Relaxed structures: P63/mcm Zr5Si3(10-10) on P-4m2 HgCdTe2(100) [zincblende (110)]

2 cells of Zr5Si3(10-10) on 3 of HgCdTe2(100), with [1-210] along [011]; the film is strained by +1.9% and +0.3% in the plane and −0.5% along its normal. The learned potential PET-MAD placed the film on the substrate, for up to three pairs of terminations. DFT then relaxed up to 6 Å on each side of the interface, with the rest of the substrate held and the rest of the film rigid, and the same atoms of each slab alone.

The strained slab of P63/mcm Zr5Si3(10-10) alone (24 Si and 40 Zr atoms), relaxed in r2SCAN+rVV10:
64
Lattice="4.6089 6.5552 0 -9.2178 6.5552 0 0 0 25.6" pbc="T T F"
Zr -2.945 2.947 6.924
Zr 2.674 6.027 6.924
Zr -7.553 6.225 6.924
Zr -1.935 9.304 6.924
Si -0.397 1.653 7.438
Zr -0.136 4.487 7.415
Si -5.006 4.93 7.437
Zr -2.44 6.126 7.414
Si 0.126 7.321 7.439
Zr -4.744 7.765 7.415
Zr -7.049 9.404 7.414
Si -4.483 10.599 7.438
Si -2.171 4.046 9.276
Si 1.9 4.929 9.276
Si -6.78 7.323 9.276
Si -2.709 8.206 9.276
Zr 2.169 7.765 9.559
Zr -0.135 9.403 9.562
Zr -2.44 11.042 9.559
Zr -4.744 12.681 9.562
Zr 0.41 2.8 10.122
Zr -4.199 6.077 10.122
Zr -0.681 6.175 10.122
Zr -5.29 9.452 10.122
Si -0.777 1.115 11.894
Zr -2.458 3.636 11.893
Si -5.386 4.392 11.894
Zr 2.189 5.338 11.893
Zr -7.067 6.914 11.893
Si 0.506 7.859 11.893
Zr -2.42 8.616 11.893
Si -4.103 11.137 11.893
Zr 0.433 2.837 13.637
Zr -4.176 6.114 13.637
Zr -0.704 6.138 13.638
Zr -5.313 9.416 13.638
Zr 2.169 7.764 14.191
Zr -0.135 9.405 14.193
Zr -2.439 11.042 14.191
Zr -4.744 12.682 14.193
Si -2.191 4.015 14.566
Si 1.923 4.955 14.565
Si -6.799 7.293 14.566
Si -2.686 8.232 14.565
Si -0.389 1.668 16.11
Si -4.998 4.945 16.11
Si 0.121 7.304 16.11
Si -4.488 10.581 16.11
Zr -0.134 4.486 16.426
Zr -2.439 6.125 16.425
Zr -4.743 7.763 16.426
Zr -7.048 9.403 16.425
Zr -3.012 2.853 17.042
Zr -7.621 6.131 17.042
Zr 2.741 6.119 17.042
Zr -1.868 9.397 17.042
Zr -0.022 2.192 18.692
Si 1.547 4.418 18.692
Si -1.817 4.557 18.691
Zr -4.631 5.47 18.692
Zr -0.252 6.783 18.692
Si -3.062 7.695 18.692
Si -6.426 7.835 18.691
Zr -4.861 10.06 18.692

The interface (15 Cd, 15 Hg, 24 Si, 30 Te and 40 Zr atoms), relaxed in r2SCAN+rVV10:
124
Lattice="4.6089 6.5552 0 -9.2178 6.5552 0 0 0 50.4" pbc="T T F"
Te -2.307 4.779 7.658
Te 2.302 4.779 7.658
Te -2.307 11.334 7.658
Hg -4.61 6.106 8.457
Hg -0.001 6.106 8.457
Hg -4.61 12.661 8.457
Cd -2.302 3.359 10.098
Cd 2.307 3.359 10.098
Cd -2.302 9.914 10.098
Te 0.002 1.704 10.2
Te -4.607 8.259 10.2
Te 0.002 8.259 10.2
Hg 0 0 12.48
Te -2.304 4.909 12.48
Te 2.304 4.909 12.48
Hg -4.609 6.555 12.48
Hg 0 6.555 12.48
Te -2.304 11.464 12.48
Te 0 1.646 14.785
Cd -2.304 3.278 14.785
Cd 2.304 3.278 14.785
Te -4.609 8.201 14.785
Te 0 8.201 14.785
Cd -2.304 9.833 14.785
Hg 0 0 17.089
Te -2.304 4.909 17.089
Te 2.304 4.909 17.089
Hg -4.609 6.555 17.089
Hg 0 6.555 17.089
Te -2.304 11.464 17.089
Te 0 1.646 19.394
Cd -2.304 3.278 19.394
Cd 2.304 3.278 19.394
Te -4.609 8.201 19.394
Te 0 8.201 19.394
Cd -2.304 9.833 19.394
Hg 0 0 21.698
Te -2.304 4.909 21.698
Te 2.304 4.909 21.698
Hg -4.609 6.555 21.698
Hg 0 6.555 21.698
Te -2.304 11.464 21.698
Te 0 1.646 24.003
Cd -2.304 3.278 24.003
Cd 2.304 3.278 24.003
Te -4.609 8.201 24.003
Te 0 8.201 24.003
Cd -2.304 9.833 24.003
Hg 4.288 6.295 25.989
Hg -4.705 6.502 26.214
Te -2.44 11.52 26.231
Te -2.379 4.898 26.305
Te 2.058 4.766 26.417
Hg -0.391 6.854 26.481
Te 0.729 7.995 28.703
Cd -5.628 10.659 28.721
Te 0.326 1.397 28.877
Cd -1.725 3.986 28.902
Te -5.059 7.617 28.921
Cd -2.421 10.697 28.913
Zr -0.605 9.44 30.938
Zr 0.393 6.167 30.952
Zr 4.01 6.171 30.95
Zr -4.101 9.432 30.97
Zr -0.129 2.907 31.334
Zr -7 7.782 31.271
Zr -4.685 6.121 31.363
Zr -2.401 4.564 31.668
Si 2.415 4.072 31.77
Si -2.147 7.359 31.827
Si -2.648 11.596 31.821
Si 2.008 8.248 31.853
Si 0.181 0.81 33.315
Si -4.975 8.24 33.318
Si -4.48 4.078 33.37
Si -0.297 4.963 33.369
Zr 2.223 6.162 33.724
Zr -0.087 7.803 33.717
Zr -2.403 9.464 33.71
Zr -4.72 11.077 33.696
Zr -1.819 2.884 34.317
Zr 1.655 2.89 34.273
Zr -6.445 6.174 34.298
Zr -2.986 6.19 34.306
Zr -0.115 0.401 36.017
Zr -4.724 3.679 36.017
Si 2.849 4.624 36.017
Zr -0.077 5.38 36.017
Si 1.566 7.712 36.017
Si -1.76 7.901 36.017
Zr -4.686 8.658 36.017
Si -3.042 10.989 36.017
Zr -1.832 2.879 37.761
Zr 1.639 2.903 37.762
Zr -6.441 6.156 37.761
Zr -2.97 6.18 37.762
Zr 2.208 6.169 38.317
Zr -0.096 7.806 38.315
Zr -2.401 9.447 38.317
Zr -4.705 11.084 38.315
Si 0.153 0.78 38.69
Si -4.456 4.057 38.69
Si -0.342 4.997 38.689
Si -4.951 8.274 38.689
Si 2.464 4.068 40.234
Si -2.145 7.346 40.234
Si 1.954 8.265 40.234
Si -2.654 11.543 40.234
Zr -0.096 2.89 40.549
Zr -4.705 6.167 40.549
Zr -2.4 4.528 40.55
Zr -7.009 7.805 40.55
Zr 0.475 6.161 41.166
Zr 3.94 6.173 41.166
Zr -4.134 9.439 41.166
Zr -0.668 9.451 41.166
Si 0.526 1.322 42.815
Zr -2.288 2.235 42.816
Zr 2.091 3.547 42.816
Si -0.719 4.46 42.816
Si -4.083 4.599 42.815
Zr -6.897 5.512 42.816
Zr -2.518 6.825 42.816
Si -5.327 7.737 42.816

The interface (15 Cd, 15 Hg, 24 Si, 30 Te and 40 Zr atoms), relaxed in r2SCAN+rVV10:
124
Lattice="4.6089 6.5552 0 -9.2178 6.5552 0 0 0 48" pbc="T T F"
Te 0.003 1.511 6.581
Te -4.606 8.066 6.581
Te 0.003 8.066 6.581
Cd -2.301 2.846 7.401
Cd -6.91 9.401 7.401
Cd -2.301 9.401 7.401
Hg 0.003 0.12 9.004
Hg -4.606 6.675 9.004
Hg 0.003 6.675 9.004
Te -6.912 4.975 9.172
Te -2.304 4.975 9.172
Te 2.305 4.975 9.172
Te 0 1.646 11.426
Cd -2.304 3.278 11.426
Cd 2.304 3.278 11.426
Te -4.609 8.201 11.426
Te 0 8.201 11.426
Cd -2.304 9.833 11.426
Hg 0 0 13.731
Te -2.304 4.909 13.731
Te 2.304 4.909 13.731
Hg -4.609 6.555 13.731
Hg 0 6.555 13.731
Te -2.304 11.464 13.731
Te 0 1.646 16.035
Cd -2.304 3.278 16.035
Cd 2.304 3.278 16.035
Te -4.609 8.201 16.035
Te 0 8.201 16.035
Cd -2.304 9.833 16.035
Hg 0 0 18.34
Te -2.304 4.909 18.34
Te 2.304 4.909 18.34
Hg -4.609 6.555 18.34
Hg 0 6.555 18.34
Te -2.304 11.464 18.34
Te 0 1.646 20.644
Cd -2.304 3.278 20.644
Cd 2.304 3.278 20.644
Te -4.609 8.201 20.644
Te 0 8.201 20.644
Cd -2.304 9.833 20.644
Hg 0 0 22.949
Te -2.304 4.909 22.949
Te 2.304 4.909 22.949
Hg -4.609 6.555 22.949
Hg 0 6.555 22.949
Te -2.304 11.464 22.949
Cd -2.13 2.997 24.993
Cd 2.096 3.042 25.07
Te -0.063 8.343 25.098
Te -4.658 8.249 25.225
Cd -2.436 9.889 25.233
Te -0.036 1.302 25.516
Te -6.466 5.197 27.21
Te 1.508 4.97 27.306
Hg -3.776 6.385 27.269
Hg -0.929 6.837 27.269
Hg -8.526 6.935 28.639
Te -2.282 2.858 28.762
Zr -6.52 8.903 29.536
Zr -2.266 5.542 29.609
Zr 2.375 6.716 29.607
Zr -2.317 10.243 29.587
Si 0.708 4.55 29.722
Si -0.645 7.768 29.682
Si -3.874 7.954 29.679
Si -5.043 11.05 29.697
Zr -0.499 2.835 31.253
Zr -3.998 2.93 31.262
Zr -5.086 6.191 31.346
Zr -8.52 6.141 31.437
Zr 0.075 6.169 31.831
Zr 2.41 4.528 31.898
Zr -2.236 7.812 31.915
Zr -4.503 9.48 31.958
Si -7.046 8.284 32.206
Si -2.492 5.006 32.269
Si 2.633 7.331 32.26
Si -1.941 10.63 32.258
Si 0.317 4.084 33.764
Si -4.268 7.343 33.804
Si -0.146 8.262 33.775
Si -4.8 11.565 33.828
Zr -2.218 2.894 34.143
Zr 0.091 1.269 34.157
Zr -4.526 4.529 34.172
Zr -6.826 6.174 34.176
Zr -1.653 6.16 34.724
Zr 1.817 6.185 34.724
Zr -6.262 9.438 34.724
Zr -2.792 9.463 34.724
Si -1.582 1.352 36.469
Zr 0.063 3.684 36.469
Si -2.865 4.44 36.47
Si -6.191 4.629 36.469
Zr -4.546 6.962 36.469
Si -7.474 7.717 36.47
Zr 0.101 8.663 36.469
Zr -4.508 11.941 36.469
Zr -1.66 6.155 38.2
Zr 1.816 6.192 38.198
Zr -6.269 9.432 38.2
Zr -2.792 9.47 38.198
Zr 0.08 1.255 38.778
Zr -2.222 2.897 38.779
Zr -4.529 4.533 38.778
Zr -6.831 6.175 38.779
Si 0.354 4.094 39.119
Si -4.255 7.372 39.119
Si -0.187 8.248 39.117
Si -4.796 11.526 39.117
Si 2.641 7.362 40.749
Si -1.968 10.639 40.749
Si -2.482 4.987 40.753
Si -7.091 8.265 40.753
Zr 2.387 4.537 41.016
Zr 0.078 6.175 41.017
Zr -2.222 7.814 41.016
Zr -4.531 9.453 41.017
Zr -3.986 2.851 41.449
Zr -0.465 2.938 41.45
Zr -8.595 6.129 41.449
Zr -5.074 6.216 41.45

The strained slab of P63/mcm Zr5Si3(10-10) alone (24 Si and 40 Zr atoms), relaxed in r2SCAN+rVV10:
64
Lattice="4.6089 6.5552 0 -9.2178 6.5552 0 0 0 25.6" pbc="T T F"
Si 0.699 4.676 6.876
Zr -2.146 5.542 6.891
Zr 2.262 6.9 6.891
Si -0.583 7.766 6.875
Si -3.91 7.953 6.876
Zr -6.755 8.82 6.891
Zr -2.346 10.178 6.891
Si -5.191 11.044 6.875
Zr -3.985 2.926 8.55
Zr -0.506 2.959 8.55
Zr -8.594 6.204 8.55
Zr -5.115 6.237 8.55
Zr 2.363 4.582 9.144
Zr 0.059 6.221 9.146
Zr -2.246 7.86 9.144
Zr -4.55 9.498 9.146
Si -2.507 5.032 9.484
Si 2.624 7.41 9.484
Si -7.116 8.309 9.484
Si -1.985 10.688 9.484
Si 0.309 4.118 11.031
Si -4.299 7.396 11.031
Si -0.193 8.324 11.031
Si -4.802 11.601 11.031
Zr 0.058 1.304 11.412
Zr -2.246 2.944 11.412
Zr -4.551 4.582 11.412
Zr -6.855 6.221 11.412
Zr -1.677 6.208 11.965
Zr 1.794 6.233 11.964
Zr -6.285 9.485 11.965
Zr -2.815 9.511 11.964
Si -1.605 1.399 13.71
Zr 0.04 3.732 13.71
Si -2.888 4.488 13.71
Si -6.214 4.677 13.71
Zr -4.569 7.009 13.71
Si -7.497 7.765 13.71
Zr 0.078 8.711 13.71
Zr -4.531 11.989 13.71
Zr -1.683 6.202 15.44
Zr 1.793 6.24 15.438
Zr -6.292 9.48 15.44
Zr -2.816 9.518 15.438
Zr 0.057 1.303 16.019
Zr -2.245 2.945 16.02
Zr -4.552 4.581 16.019
Zr -6.854 6.223 16.02
Si 0.331 4.142 16.36
Si -4.278 7.42 16.36
Si -0.211 8.296 16.357
Si -4.819 11.574 16.357
Si -2.506 5.035 17.993
Si 2.618 7.41 17.989
Si -7.114 8.312 17.993
Si -1.991 10.687 17.989
Zr 2.364 4.585 18.256
Zr 0.055 6.223 18.257
Zr -2.245 7.862 18.256
Zr -4.554 9.501 18.257
Zr -4.009 2.899 18.689
Zr -0.488 2.986 18.69
Zr -8.618 6.176 18.689
Zr -5.097 6.264 18.69
